Relaxed surfaces of ZnSiAg2Te4 (I-42m)

Miller indices refer to the conventional cell with roughly a = 6.2 Å, c = 12.6 Å. A slab's termination, or an adsorbate's site, needn't be the most stable one. Unless it was free, the lattice is the bulk crystal's, which may come from another functional.

A (001) slab (4 Ag, 2 Si, 8 Te and 2 Zn atoms), relaxed in r2SCAN:
16
Lattice="6.0843 0 0 0 6.0843 0 0 0 27.3488" pbc="T T F"
Ag 0 3.042 8.385
Te 4.2 1.366 8.912
Te 1.884 4.719 8.912
Zn 0 0 10.375
Si 3.042 3.042 10.474
Te 1.484 1.661 11.948
Te 4.601 4.423 11.948
Ag 3.042 0 13.459
Ag 0 3.042 13.89
Te 4.526 1.381 15.401
Te 1.558 4.703 15.401
Si 0 0 16.875
Zn 3.042 3.042 16.973
Te 1.158 1.677 18.437
Te 4.926 4.408 18.437
Ag 3.042 0 18.964

A (001) slab (4 Ag, 2 Si, 8 Te and 2 Zn atoms), relaxed in r2SCAN with the first 8 atoms held:
16
Lattice="6.0843 0 0 0 6.0843 0 0 0 25.6123" pbc="T T F"
Te 1.585 1.585 10.201
Te 4.499 4.499 10.201
Ag 3.042 0 11.938
Ag 0 3.042 11.938
Te 4.627 1.457 13.674
Te 1.457 4.627 13.674
Si 0 0 15.175
Zn 3.042 3.042 15.175
Te 4.473 1.611 7.174
Te 1.611 4.473 7.174
Zn 0 0 8.597
Si 3.042 3.042 8.663
Te 1.506 1.506 16.75
Te 4.578 4.578 16.75
Ag 3.042 0 18.252
Ag 0 3.042 18.252

A (101) slab (12 Ag, 6 Si, 24 Te and 6 Zn atoms), relaxed in r2SCAN with the first 22 atoms held:
48
Lattice="7.7735 0 0 -3.0113 11.1981 0 0 0 30.9201" pbc="T T F"
Te 0.109 1.676 11.91
Te 2.49 7.275 11.91
Zn 5.392 1.013 12.707
Zn 0 6.612 12.707
Te 4.142 3.267 13.503
Te -1.25 8.866 13.503
Ag 1.506 2.666 14.083
Ag 3.887 8.265 14.083
Te 0.009 4.885 14.779
Te 2.39 10.484 14.779
Si 5.392 4.318 15.46
Si 0 9.917 15.46
Te 1.761 0.834 16.141
Te 4.142 6.433 16.141
Ag 6.898 0.372 16.837
Ag 1.506 5.971 16.837
Te 5.502 2.688 17.417
Te 0.109 8.287 17.417
Zn 3.011 2.025 18.213
Zn 5.392 7.624 18.213
Te 1.761 4.279 19.01
Te 4.142 9.878 19.01
Te 1.134 8.165 7.825
Te 6.596 2.61 7.976
Te 2.272 4.031 9.017
Te 4.579 9.408 8.973
Ag 4.194 2.175 9.285
Ag -0.999 7.793 9.402
Zn 6.635 0.564 9.523
Si 2.272 8.772 9.865
Si 0.053 3.498 9.994
Te 1.127 11.005 10.72
Te -1.353 5.482 10.781
Ag -1.667 10.329 11.133
Ag 3.708 4.82 11.194
Ag -0.873 3.512 19.684
Ag 1.473 8.993 19.852
Te 3.133 0.268 20.167
Te 5.381 5.922 20.229
Si -2.3 11.158 20.925
Si 2.998 5.1 21.071
Zn 4.111 8.268 21.334
Ag -0.75 7.809 21.473
Ag 4.664 1.911 21.705
Te -0.434 1.938 21.872
Te 1.845 7.185 22.013
Te -2.171 9.641 22.937
Te 3.334 3.818 23.079

A (102) slab (10 Ag, 5 Si, 20 Te and 5 Zn atoms), relaxed in r2SCAN:
40
Lattice="6.0843 0 0 0 17.7692 0 0 0 23.5221" pbc="T T F"
Te 4.768 2.153 6.665
Te 4.807 10.914 6.976
Te 4.474 6.924 7.41
Te 4.305 15.715 7.428
Zn 5.733 0.166 7.895
Ag 5.545 4.401 7.904
Ag 5.533 13.336 7.99
Si 5.727 8.937 8.068
Ag 3.568 2.401 9.099
Ag 3.382 11.393 9.325
Te 1.757 0.168 9.521
Te 1.622 9.067 9.519
Te 1.651 13.587 9.602
Si 3.034 15.736 9.586
Te 1.563 4.524 9.663
Zn 3.049 6.69 9.699
Ag 0.053 0.335 11.677
Te 4.677 2.674 11.703
Te 4.574 15.796 11.652
Si 0.133 4.718 11.761
Te 4.677 6.762 11.819
Ag 0.053 9.101 11.845
Zn 0.065 13.603 11.761
Te 4.574 11.409 11.87
Zn 3.049 2.746 13.823
Te 1.563 4.912 13.859
Si 3.034 11.469 13.936
Te 1.651 13.618 13.921
Te 1.622 0.369 14.003
Te 1.757 9.268 14.001
Ag 3.382 15.812 14.197
Ag 3.568 7.035 14.423
Si 5.727 0.499 15.454
Ag 5.533 13.869 15.532
Ag 5.545 5.035 15.618
Zn 5.733 9.27 15.627
Te 4.474 2.512 16.112
Te 4.305 11.49 16.094
Te 4.807 16.291 16.546
Te 4.768 7.283 16.857

A (105) slab (10 Ag, 5 Si, 20 Te and 5 Zn atoms), relaxed in r2SCAN with the first 16 atoms held:
40
Lattice="6.0843 0 0 -3.0421 16.5313 0 0 0 27.6702" pbc="T T F"
Si 3.042 2.272 11.534
Te 1.457 13.958 11.966
Ag 0 9.138 12.13
Te 1.585 4.201 12.345
Zn 3.042 16.004 12.726
Te -1.457 11.277 13.107
Ag 3.042 6.339 13.322
Te 4.499 1.519 13.486
Si 0 13.205 13.917
Te 1.457 8.36 14.349
Ag 0 3.54 14.513
Te -1.457 15.134 14.727
Zn 3.042 10.406 15.109
Te 4.627 5.678 15.49
Ag 3.042 0.741 15.704
Te 1.457 12.452 15.869
Te 4.279 8.654 7.301
Te 1.179 6.3 8.262
Te -1.474 12.876 8.312
Ag 2.932 4.413 8.587
Zn -0.541 10.532 8.609
Si 2.883 7.97 9.211
Te 4.67 2.8 9.652
Te 1.627 10.009 10.1
Ag -0.619 14.485 10.25
Zn -0.088 5.1 10.308
Te 1.442 0.481 10.684
Ag 3.429 12.17 10.664
Te 4.416 7.156 11.14
Si -0.074 7.677 16.275
Ag 2.648 14.867 16.545
Te 0.877 2.244 16.809
Ag -0.372 11.258 17.231
Te 4.18 9.196 17.269
Si 4.588 1.734 17.487
Zn 3.054 5.364 17.583
Ag 0.327 4.488 18.344
Te 0.985 16.021 18.285
Te 1.219 7.034 18.399
Te 3.909 3.499 19.195
